Relaxed structures from a DFT study of these cases:
- an O vacancy with added N near the interface of amorphous Al2O3 on amorphous In3GaZn2O8
- an O vacancy near the interface of amorphous Al2O3 on amorphous In3GaZn2O8

They can include metastable forms and reference structures, such as a clean host or a free molecule. Learned potentials proposed many of the starting structures, and made any amorphous part.

A periodic cell (Al52Ga10In30NO157Zn20, charge -1), relaxed in r2SCAN:
270
Lattice="11 0 0 0 11 0 0 0 26.1985" pbc="T T T"
O 7.523 9.436 0.25
O 0.373 10.131 0.189
In 8.319 3.493 0.288
In 2.539 3.756 0.59
O 5.588 7.11 0.628
Zn 6.874 0.189 0.817
Zn 3.554 0.376 0.753
O 9.265 5.177 0.988
O 5.949 3.16 1.147
Ga 5.744 5.217 1.051
In 3.501 7.449 1.083
In 9.388 9.14 1.114
O 1.347 7.772 1.171
O 3.859 5.208 1.409
In 0.117 6.061 1.427
Zn 0.044 2.486 1.562
O 9.177 2.263 1.702
O 3.286 9.707 1.719
O 3.296 2.065 1.899
Zn 1.345 9.745 1.94
O 1.039 4.017 2.265
O 9.433 7.501 2.436
O 5.851 0.11 2.463
O 0.862 0.841 2.542
O 8.852 10.548 2.584
Zn 8.467 5.715 2.676
In 5.324 2.127 2.813
O 6.537 5.61 2.768
O 3.96 7.287 3.147
Ga 2.344 1.572 3.447
Zn 4.13 5.204 3.4
Ga 10.343 0.142 3.485
Zn 8.867 2.761 3.516
In 4.314 9.497 3.541
O 0.586 6.55 3.627
O 0.246 9.479 3.62
O 7.161 1.992 3.946
O 9.448 4.532 4.021
Ga 10.191 7.755 4.14
O 4.714 3.552 4.223
O 6.171 8.942 4.212
In 7.286 10.718 4.175
O 3.586 0.43 4.261
In 0.659 4.468 4.315
Zn 2.342 7.159 4.285
O 10.017 1.521 4.604
In 6.439 6.905 4.571
O 2.674 5.324 4.82
O 1.785 2.611 4.857
O 8.549 7.161 5.054
O 2.994 8.758 5.204
Zn 1.208 9.5 5.347
In 6.353 2.911 5.644
O 8.847 10.17 5.609
O 6.863 5.022 5.696
O 10.867 8.132 5.903
Zn 4.345 0.536 6.044
O 6.394 0.525 6.016
In 3.2 3.9 6.149
In 8.976 5.038 6.068
O 0.128 4.872 6.317
O 5.207 6.995 6.297
In 9.143 1.059 6.485
Zn 1.23 1.584 6.468
O 4.565 2.402 6.628
O 8.168 2.993 6.777
O 1.275 10.67 6.829
In 8.889 8.445 6.903
Zn 0.424 6.606 7.064
In 3.935 8.333 7.136
Zn 5.887 5.526 7.334
O 10.666 1.935 7.468
O 4.322 10.375 7.628
O 2.159 2.858 7.675
O 9.396 6.462 7.664
O 1.84 7.804 7.843
O 4.207 4.752 8.086
O 7.199 8.8 8.093
In 6.451 10.82 8.053
Ga 0.969 9.506 8.189
O 8.388 0.607 8.435
In 4.01 2.601 8.711
O 10.219 9.185 8.758
In 7.808 2.824 8.89
O 6.876 4.861 8.925
O 5.963 1.788 8.958
In 0.388 3.043 8.991
Zn 8.668 5.663 9.269
O 4.38 8.138 9.278
O 9.518 3.921 9.697
Zn 2.388 7.579 9.79
O 1.825 9.719 9.822
In 3.961 10.2 9.917
O 3.219 1.163 10.028
In 4.908 5.224 10.061
In 6.609 8.292 10.067
O 6.08 10.341 10.218
In 9.251 0.158 10.267
O 1.821 3.708 10.306
Ga 10.214 8.12 10.324
O 10.84 1.448 10.391
O 8.567 7.263 10.421
O 0.604 6.969 10.531
Zn 1.441 0.457 10.669
O 4.616 3.299 10.754
O 7.995 1.792 10.904
Zn 5.999 1.725 10.999
O 3.263 6.322 11.03
O 6.069 6.526 11.161
Ga 2.972 2.708 11.535
O 9.946 9.566 11.537
In 1.45 5.313 11.621
In 9.388 3.056 11.847
O 3.727 9.566 12.023
Zn 7.945 6.383 12.125
O 2.057 1.273 12.33
In 4.53 7.507 12.307
O 8.008 4.534 12.524
O 10.853 4.364 12.55
O 6.272 8.671 12.561
O 5.294 1.356 12.75
O 2.683 4.051 12.793
Zn 5.488 10.45 12.87
O 9.998 1.46 13.244
Ga 9.947 8.95 13.33
O 8.688 7.604 13.449
Ga 0.808 1.364 13.637
In 2.424 9.382 13.633
O 0.608 8.184 13.724
O 3.383 7.489 13.978
Zn 3.788 4.623 14.128
Ga 5.782 2.343 14.246
Al 7.615 4.29 14.237
Al 0.062 4.231 14.287
O 7.655 2.483 14.448
N 5.646 4.232 14.357
O 1.224 10.825 14.54
In 7.088 8.435 14.562
O 6.308 10.37 14.661
O 0.848 2.759 14.797
O 1.184 5.45 14.795
O 9.421 9.95 14.812
O 9.47 4.514 15.003
Al 0.763 7.107 15.144
In 9.069 1.126 15.187
O 7.393 5.789 15.324
O 3.095 9.404 15.674
O 3.849 5.754 15.832
O 5.578 7.521 15.844
O 5.187 1.588 15.905
Al 5.641 5.507 15.862
O 10.165 7.28 15.911
Al 3.649 7.624 15.889
Al 9.009 5.937 16.017
Al 6.084 0.055 16.241
Al 1.783 10.459 16.249
Al 9.678 8.988 16.327
O 2.856 3.48 16.357
O 1.914 7.133 16.442
Al 2.2 5.209 16.509
Al 1.165 2.601 16.587
O 7.992 8.497 16.601
O 10.281 2.007 16.747
O 7.757 0.429 16.758
O 1.977 1.066 16.872
Al 4.43 2.886 16.935
O 0.241 9.693 16.942
O 0.474 4.248 17.13
O 5.643 4.203 17.195
O 5.469 9.807 17.334
Al 9.691 3.534 17.478
Al 6.444 8.124 17.454
O 8.873 5.142 17.575
O 7.928 2.919 17.865
O 3.945 7.751 17.871
Al 7.163 4.568 18.102
O 6.678 6.395 18.053
O 2.563 10.207 18.223
Al 7.849 1.242 18.323
O 2.437 5.302 18.326
Al 4.095 9.409 18.34
O 4.141 1.996 18.427
Al 2.488 1.089 18.688
Al 0.798 9.579 18.67
O 1.355 2.527 18.773
Al 2.675 6.948 18.811
Al 1.053 4.367 19.017
O 6.417 0.596 19.178
O 1.297 7.975 19.19
O 6.773 8.577 19.23
O 10.106 3.452 19.274
O 10.111 9.066 19.283
O 9.261 0.858 19.359
Al 10.826 1.825 19.539
O 10.982 5.717 19.524
O 0.738 0.173 19.563
Al 7.195 6.872 19.709
Al 5.009 1.545 19.927
O 7.462 4.713 19.91
Al 10.632 7.419 19.937
Al 9.362 5.024 20.014
O 8.888 6.815 20.115
O 4.497 9.39 20.145
Al 6.349 10.008 20.276
Al 9.434 10.335 20.261
O 3.301 0.875 20.397
O 3.422 6.772 20.441
O 1.85 4.27 20.823
O 5.834 2.85 20.923
O 5.918 6.422 20.894
O 7.933 10.199 21.092
Al 4.777 7.775 21.234
O 0.408 1.889 21.277
Al 6.102 4.665 21.268
Al 0.914 0.177 21.448
O 5.518 0.377 21.411
Al 2.929 5.49 21.531
Al 3.754 10.486 21.485
O 2.045 9.823 21.57
O 9.732 4.672 21.741
O 0.105 7.441 21.655
O 10.372 10.398 21.745
Al 1.381 3.088 22.04
O 6.113 8.779 21.973
Al 6.386 1.729 22.232
O 4.335 4.588 22.171
Al 1.678 8.137 22.378
Al 0.127 5.755 22.53
O 3.602 8.234 22.561
Al 7.536 9.479 22.647
O 8.087 2.128 22.688
O 1.909 6.296 22.719
O 7.125 4.762 22.813
Al 8.682 3.857 22.894
O 2.768 2.387 22.955
O 0.693 4.058 23.282
O 3.926 10.875 23.323
Al 10.447 9.972 23.437
O 0.969 0.412 23.456
Al 4.109 3.418 23.487
O 8.977 8.844 23.472
O 5.548 2.371 23.672
O 7.009 10.938 23.653
Al 2.61 0.871 23.874
O 0.737 8.789 23.873
O 10.171 5.959 24.009
O 4.994 6.373 24.124
Al 8.305 1.17 24.217
Al 6.545 5.695 24.224
Al 4.107 7.831 24.186
Al 5.35 10.714 24.366
O 9.273 3.529 24.54
Al 9.298 7.365 24.472
O 9.77 0.268 24.569
O 7.576 7.043 24.821
O 5.344 9.016 24.823
Al 10.969 4.125 24.872
Al 0.462 0.709 25.337
O 3.989 3.395 25.271
O 2.796 8.021 25.34
O 2.295 0.774 25.564
O 7.422 1.739 25.643
Al 5.654 2.573 25.587
O 6.579 4.545 25.573
Al 1.005 8.442 25.639
O 5.15 0.725 25.821
O 0.335 2.459 25.794
Al 6.541 8.142 25.805
O 10.232 7.848 25.879
O 1.05 5.035 25.969

A periodic cell (Al52Ga10In30NO157Zn20, charge +1, net moment 2 μB), relaxed in r2SCAN:
270
Lattice="11 0 0 0 11 0 0 0 26.1985" pbc="T T T"
O 0.365 10.118 0.193
In 8.302 3.49 0.31
O 7.528 9.44 0.255
In 2.534 3.756 0.597
O 5.573 7.102 0.606
Zn 6.89 0.196 0.826
Zn 3.558 0.372 0.763
Ga 5.738 5.216 1.05
O 9.255 5.176 0.983
In 3.498 7.445 1.093
In 9.395 9.142 1.111
O 5.959 3.168 1.156
O 1.35 7.763 1.179
O 3.855 5.204 1.413
In 0.109 6.057 1.422
Zn 0.043 2.487 1.568
O 9.178 2.256 1.707
O 3.285 9.699 1.722
O 3.298 2.066 1.902
Zn 1.345 9.741 1.942
O 1.036 4.017 2.272
O 9.433 7.501 2.429
O 5.848 0.111 2.465
O 0.859 0.835 2.537
O 8.849 10.553 2.58
Zn 8.461 5.723 2.669
In 5.323 2.13 2.814
O 6.532 5.614 2.766
O 3.979 7.277 3.156
Ga 2.337 1.566 3.44
Zn 4.12 5.195 3.397
Ga 10.337 0.148 3.482
Zn 8.871 2.768 3.515
In 4.316 9.499 3.537
O 0.581 6.548 3.635
O 0.237 9.479 3.618
O 7.165 1.997 3.943
O 9.446 4.54 4.019
Ga 10.192 7.761 4.125
O 4.704 3.546 4.237
O 6.163 8.948 4.236
In 7.28 10.721 4.157
O 3.576 0.426 4.261
In 0.648 4.468 4.321
Zn 2.342 7.152 4.265
O 10.04 1.535 4.609
In 6.412 6.904 4.555
O 2.66 5.321 4.825
O 1.777 2.602 4.859
O 8.537 7.158 5.04
O 2.991 8.747 5.192
Zn 1.208 9.496 5.333
In 6.36 2.901 5.644
O 8.847 10.184 5.586
O 6.853 5.014 5.697
O 10.856 8.139 5.904
Zn 4.334 0.536 6.034
O 6.386 0.536 6.004
In 3.209 3.865 6.103
In 8.964 5.064 6.051
O 0.107 4.851 6.344
O 5.211 6.994 6.309
In 9.143 1.069 6.465
Zn 1.223 1.561 6.451
O 4.569 2.393 6.643
O 8.196 3.001 6.777
In 8.87 8.449 6.843
O 1.353 10.651 6.818
Zn 0.417 6.607 7.047
In 3.918 8.332 7.106
Zn 5.873 5.508 7.323
O 10.697 1.754 7.566
O 4.323 10.37 7.628
O 2.147 2.862 7.657
O 9.392 6.498 7.662
O 1.819 7.822 7.85
In 6.438 10.827 8.026
O 4.206 4.741 8.103
O 7.203 8.817 8.051
Ga 0.967 9.536 8.191
O 8.357 0.616 8.407
In 3.993 2.608 8.711
O 10.211 9.272 8.816
In 7.809 2.819 8.873
In 0.401 3.051 8.943
O 6.885 4.856 8.929
O 5.951 1.785 8.95
Zn 8.675 5.667 9.241
O 4.383 8.133 9.271
O 9.546 3.929 9.673
Zn 2.388 7.585 9.761
O 1.822 9.753 9.833
In 3.952 10.205 9.874
In 4.92 5.214 10.047
In 6.604 8.262 9.97
O 3.237 1.172 10.052
In 9.31 0.125 10.17
O 6.061 10.302 10.235
O 1.837 3.68 10.303
Ga 10.204 8.126 10.325
O 8.562 7.257 10.428
O 10.826 1.493 10.469
O 0.601 6.982 10.519
Zn 1.457 0.506 10.679
O 4.641 3.303 10.788
Zn 6.024 1.695 10.942
O 8.024 1.766 10.88
O 3.262 6.329 11.009
O 6.077 6.533 11.149
In 1.436 5.312 11.536
Ga 3.002 2.74 11.568
O 9.94 9.542 11.573
In 9.467 3.013 11.753
O 3.702 9.537 12.039
Zn 7.911 6.375 12.115
In 4.534 7.536 12.237
O 2.059 1.323 12.358
O 10.873 4.359 12.539
O 7.995 4.493 12.536
O 6.268 8.647 12.624
O 5.318 1.294 12.682
O 2.72 4.136 12.797
Zn 5.504 10.413 12.796
O 9.975 1.524 13.336
Ga 9.942 8.887 13.331
O 8.68 7.524 13.521
In 2.39 9.329 13.61
Ga 0.808 1.359 13.667
O 0.613 8.129 13.752
N 5.221 4.079 13.948
O 3.433 7.317 13.976
Zn 3.518 5.2 14.104
Ga 5.767 2.21 14.188
Al 0.157 4.232 14.261
Al 7.93 4.263 14.258
O 1.216 10.796 14.532
O 7.568 2.567 14.567
In 7.123 8.542 14.555
O 6.331 10.469 14.649
O 0.906 2.768 14.809
O 1.296 5.438 14.796
O 9.392 9.897 14.814
O 9.557 4.624 14.965
In 9.054 1.106 15.215
Al 0.775 7.072 15.183
O 7.261 5.585 15.315
O 3.096 9.369 15.612
O 5.164 1.612 15.874
O 10.188 7.247 15.949
Al 3.665 7.65 15.937
O 5.614 7.639 15.884
O 3.973 5.769 15.954
Al 8.931 5.993 16.013
Al 1.807 10.452 16.244
Al 6.069 0.093 16.251
Al 9.719 8.965 16.34
O 2.865 3.498 16.413
Al 5.726 5.804 16.362
O 1.952 7.099 16.454
Al 1.19 2.603 16.605
Al 2.222 5.193 16.6
O 8.038 8.409 16.602
O 10.294 2.024 16.716
O 7.76 0.39 16.769
O 2.001 1.062 16.862
O 0.266 9.681 16.932
Al 4.411 2.865 16.958
O 0.493 4.262 17.141
O 5.685 4.132 17.156
O 5.459 9.848 17.345
Al 9.734 3.527 17.501
O 8.818 5.092 17.514
Al 6.473 8.251 17.467
O 7.975 2.832 17.889
O 6.579 6.37 17.927
O 3.949 7.76 17.889
Al 7.197 4.404 18.107
O 2.573 10.187 18.183
Al 7.871 1.169 18.363
O 4.164 1.954 18.432
O 2.463 5.303 18.385
Al 4.104 9.416 18.387
Al 2.486 1.065 18.707
Al 0.808 9.577 18.674
O 1.361 2.522 18.764
Al 2.686 6.955 18.864
Al 1.071 4.358 19.065
O 6.431 0.544 19.192
O 1.298 7.971 19.185
O 6.776 8.531 19.22
O 10.113 3.443 19.285
O 10.116 9.06 19.266
O 9.294 0.822 19.368
O 10.978 5.71 19.504
O 0.779 0.172 19.556
Al 10.841 1.809 19.56
Al 7.167 6.795 19.666
O 7.44 4.731 19.862
Al 10.63 7.41 19.928
Al 5.022 1.504 19.951
Al 9.374 5.02 20.031
O 8.871 6.797 20.038
O 4.508 9.365 20.161
Al 6.353 9.961 20.324
Al 9.445 10.304 20.284
O 3.315 0.839 20.397
O 3.411 6.771 20.482
O 1.836 4.262 20.843
O 5.855 2.824 20.921
O 5.894 6.388 20.853
O 7.944 10.169 21.103
O 0.417 1.878 21.28
Al 6.068 4.638 21.293
Al 4.78 7.748 21.275
O 5.526 0.351 21.42
Al 0.927 0.167 21.477
Al 3.754 10.454 21.516
Al 2.917 5.479 21.564
O 0.097 7.42 21.646
O 2.043 9.8 21.559
O 9.722 4.672 21.74
O 10.388 10.376 21.749
O 6.138 8.753 21.958
Al 1.373 3.076 22.067
O 4.328 4.562 22.167
Al 6.401 1.699 22.255
Al 1.671 8.132 22.389
Al 0.117 5.751 22.556
O 3.606 8.257 22.573
O 8.097 2.133 22.681
O 1.9 6.296 22.742
Al 7.539 9.476 22.675
O 7.121 4.766 22.804
Al 8.679 3.862 22.91
O 2.764 2.382 22.965
O 0.673 4.053 23.291
O 3.932 10.876 23.334
O 0.982 0.403 23.447
Al 4.109 3.404 23.5
O 8.978 8.84 23.488
Al 10.445 9.963 23.451
O 7.012 10.96 23.642
O 5.55 2.366 23.674
Al 2.615 0.867 23.891
O 0.736 8.778 23.875
O 10.126 5.937 24.006
O 4.994 6.382 24.063
Al 8.332 1.206 24.229
Al 6.539 5.699 24.225
Al 4.112 7.841 24.199
Al 5.358 10.727 24.382
O 9.265 3.484 24.548
Al 9.287 7.355 24.49
O 9.78 0.27 24.568
O 7.566 7.044 24.828
O 5.36 9.021 24.815
Al 10.962 4.088 24.892
O 3.986 3.389 25.279
O 2.8 8.02 25.346
Al 0.464 0.696 25.353
O 2.292 0.754 25.575
Al 5.655 2.576 25.596
O 6.564 4.54 25.562
Al 1.008 8.43 25.645
O 7.421 1.737 25.652
O 5.149 0.732 25.833
O 0.341 2.446 25.801
Al 6.545 8.148 25.816
O 10.239 7.831 25.884
O 1.038 5.024 25.967

A periodic cell (Al52Ga10In30NO157Zn20, charge +2, net moment 1 μB), relaxed in r2SCAN:
270
Lattice="11 0 0 0 11 0 0 0 26.1985" pbc="T T T"
O 0.364 10.103 0.194
In 8.301 3.485 0.314
O 7.528 9.441 0.261
In 2.546 3.755 0.614
O 5.572 7.102 0.623
Zn 6.884 0.194 0.826
Zn 3.558 0.365 0.763
O 9.251 5.165 1
Ga 5.741 5.214 1.056
In 3.494 7.44 1.098
In 9.393 9.136 1.117
O 5.957 3.164 1.161
O 1.345 7.749 1.179
O 3.858 5.204 1.423
In 0.106 6.046 1.422
Zn 0.052 2.469 1.577
O 9.185 2.255 1.715
O 3.283 9.691 1.722
O 3.302 2.059 1.906
Zn 1.344 9.728 1.944
O 1.036 4.007 2.275
O 9.427 7.496 2.434
O 5.851 0.103 2.471
O 0.863 0.824 2.545
O 8.855 10.553 2.585
Zn 8.459 5.718 2.683
In 5.327 2.124 2.82
O 6.528 5.607 2.78
O 3.979 7.279 3.163
Ga 2.343 1.554 3.442
Zn 4.134 5.198 3.404
Ga 10.343 0.137 3.495
Zn 8.881 2.76 3.525
In 4.317 9.495 3.537
O 0.58 6.543 3.636
O 0.24 9.467 3.62
O 7.173 1.993 3.947
O 9.448 4.533 4.028
Ga 10.191 7.754 4.127
O 4.713 3.544 4.247
In 7.283 10.713 4.157
O 3.589 0.422 4.264
In 0.652 4.468 4.324
Zn 2.341 7.149 4.266
O 6.156 8.949 4.266
O 10.056 1.528 4.624
In 6.416 6.901 4.56
O 2.662 5.317 4.818
O 1.788 2.593 4.862
O 8.537 7.15 5.045
O 2.988 8.747 5.199
Zn 1.206 9.486 5.336
O 8.853 10.174 5.582
In 6.371 2.893 5.652
O 6.857 5.008 5.716
O 10.856 8.133 5.906
Zn 4.351 0.53 6.033
O 6.408 0.544 6.015
In 3.225 3.861 6.089
In 8.972 5.06 6.058
O 0.114 4.846 6.349
O 5.191 6.967 6.304
Zn 1.214 1.578 6.446
In 9.135 1.054 6.466
O 4.57 2.388 6.649
O 8.213 2.995 6.783
O 1.306 10.668 6.807
In 8.873 8.444 6.851
Zn 0.423 6.604 7.052
In 3.921 8.329 7.11
Zn 5.869 5.503 7.328
O 10.704 1.765 7.564
O 2.134 2.869 7.649
O 4.325 10.367 7.621
O 9.396 6.492 7.665
O 1.819 7.832 7.846
In 6.444 10.824 8.034
O 4.2 4.737 8.1
O 7.199 8.811 8.05
Ga 0.959 9.538 8.19
O 8.373 0.62 8.412
In 3.994 2.603 8.711
O 10.205 9.268 8.81
O 5.956 1.784 8.949
In 7.808 2.819 8.879
O 6.874 4.857 8.922
In 0.397 3.066 8.963
Zn 8.668 5.671 9.242
O 4.383 8.133 9.268
O 9.538 3.933 9.673
Zn 2.385 7.593 9.762
O 1.819 9.759 9.826
In 3.952 10.204 9.873
O 3.235 1.171 10.038
In 6.606 8.265 9.979
In 4.908 5.217 10.055
In 9.306 0.128 10.192
O 6.064 10.306 10.227
O 1.847 3.694 10.297
Ga 10.202 8.127 10.322
O 8.56 7.256 10.429
O 10.827 1.5 10.459
O 0.6 6.985 10.512
Zn 1.457 0.511 10.674
O 4.639 3.301 10.781
Zn 6.023 1.69 10.943
O 8.022 1.77 10.883
O 3.261 6.337 11.009
O 6.077 6.53 11.15
In 1.435 5.322 11.54
Ga 3.003 2.749 11.572
O 9.94 9.542 11.571
In 9.459 3.02 11.765
O 3.703 9.539 12.034
Zn 7.912 6.378 12.12
In 4.538 7.54 12.239
O 2.06 1.332 12.349
O 10.873 4.366 12.537
O 7.994 4.497 12.54
O 6.274 8.654 12.613
O 5.312 1.298 12.68
O 2.721 4.146 12.795
Zn 5.499 10.416 12.801
O 9.976 1.524 13.327
Ga 9.944 8.888 13.332
O 8.682 7.526 13.523
In 2.389 9.331 13.604
Ga 0.809 1.366 13.659
O 0.614 8.13 13.754
N 5.223 4.084 13.948
O 3.435 7.322 13.976
Zn 3.524 5.208 14.102
Ga 5.772 2.213 14.183
Al 0.158 4.242 14.261
Al 7.932 4.268 14.263
O 1.216 10.802 14.52
O 7.572 2.569 14.562
In 7.125 8.547 14.551
O 6.329 10.471 14.645
O 0.904 2.774 14.803
O 1.298 5.445 14.802
O 9.39 9.902 14.81
O 9.559 4.629 14.971
In 9.056 1.108 15.209
Al 0.778 7.08 15.19
O 7.264 5.589 15.319
O 3.094 9.373 15.607
O 5.167 1.618 15.868
O 5.616 7.645 15.882
Al 3.669 7.657 15.933
O 3.974 5.776 15.954
Al 8.932 6.003 16.016
O 10.191 7.254 15.956
Al 6.07 0.1 16.246
Al 1.805 10.46 16.23
Al 9.718 8.973 16.338
O 2.864 3.502 16.408
Al 5.727 5.811 16.361
O 1.956 7.104 16.465
Al 1.189 2.605 16.597
Al 2.227 5.196 16.596
O 8.039 8.414 16.602
O 10.295 2.027 16.712
O 7.761 0.397 16.764
O 2.005 1.066 16.854
Al 4.415 2.873 16.948
O 0.268 9.69 16.924
O 0.493 4.266 17.145
O 5.686 4.139 17.154
O 5.463 9.857 17.345
Al 9.733 3.531 17.493
O 8.825 5.103 17.523
Al 6.474 8.258 17.465
O 7.978 2.842 17.887
O 6.58 6.376 17.929
O 3.954 7.771 17.885
Al 7.198 4.413 18.104
O 2.574 10.194 18.185
Al 7.873 1.176 18.356
O 4.169 1.962 18.422
O 2.461 5.304 18.385
Al 4.107 9.426 18.384
Al 2.494 1.073 18.695
Al 0.81 9.588 18.662
O 1.359 2.517 18.76
Al 2.682 6.964 18.839
Al 1.072 4.348 19.054
O 6.435 0.554 19.191
O 1.288 7.974 19.175
O 6.776 8.537 19.222
O 10.108 9.065 19.249
O 10.118 3.448 19.281
O 9.293 0.827 19.367
O 10.987 5.708 19.53
O 0.775 0.169 19.559
Al 10.842 1.809 19.557
Al 7.163 6.801 19.664
Al 5.029 1.523 19.94
O 7.441 4.741 19.862
Al 10.622 7.417 19.885
Al 9.366 5.01 20.028
O 8.878 6.799 20.035
O 4.507 9.378 20.162
Al 6.355 9.972 20.319
Al 9.443 10.307 20.276
O 3.317 0.863 20.39
O 3.407 6.78 20.462
O 1.831 4.246 20.832
O 5.855 2.841 20.92
O 5.892 6.397 20.857
O 7.945 10.169 21.104
O 0.41 1.872 21.283
Al 6.068 4.649 21.297
Al 4.773 7.757 21.27
O 5.528 0.368 21.417
Al 0.928 0.162 21.47
Al 2.916 5.471 21.518
Al 3.769 10.493 21.501
O 0.102 7.422 21.626
O 2.066 9.809 21.561
O 9.714 4.655 21.736
O 10.4 10.348 21.738
O 6.122 8.764 21.964
Al 1.374 3.066 22.066
O 4.312 4.57 22.166
Al 6.396 1.717 22.255
Al 1.695 8.164 22.399
Al 0.077 5.713 22.557
O 3.595 8.21 22.588
O 8.091 2.133 22.695
O 1.846 6.297 22.668
Al 7.532 9.476 22.674
O 7.117 4.769 22.81
Al 8.672 3.861 22.925
O 2.761 2.379 22.971
O 0.674 4.05 23.295
O 3.934 10.87 23.326
O 0.979 0.393 23.444
Al 10.441 9.963 23.447
Al 4.102 3.411 23.506
O 8.976 8.838 23.478
O 5.545 2.376 23.676
O 7.007 10.949 23.651
Al 2.614 0.857 23.889
O 0.732 8.769 23.867
O 10.089 5.956 23.976
O 4.98 6.355 24.092
Al 8.321 1.187 24.233
Al 6.537 5.697 24.237
Al 4.117 7.824 24.215
Al 5.353 10.717 24.384
Al 9.269 7.363 24.492
O 9.777 0.26 24.567
O 9.274 3.487 24.558
O 7.552 7.051 24.834
O 5.349 9.014 24.828
Al 10.981 4.024 24.908
O 3.982 3.388 25.286
O 2.787 7.995 25.343
Al 0.466 0.671 25.355
O 2.292 0.732 25.572
Al 5.652 2.573 25.599
O 6.571 4.538 25.573
Al 1 8.416 25.646
O 7.42 1.733 25.657
O 5.147 0.728 25.832
O 0.34 2.414 25.808
Al 6.539 8.15 25.832
O 10.232 7.824 25.883
O 1.033 5 25.967
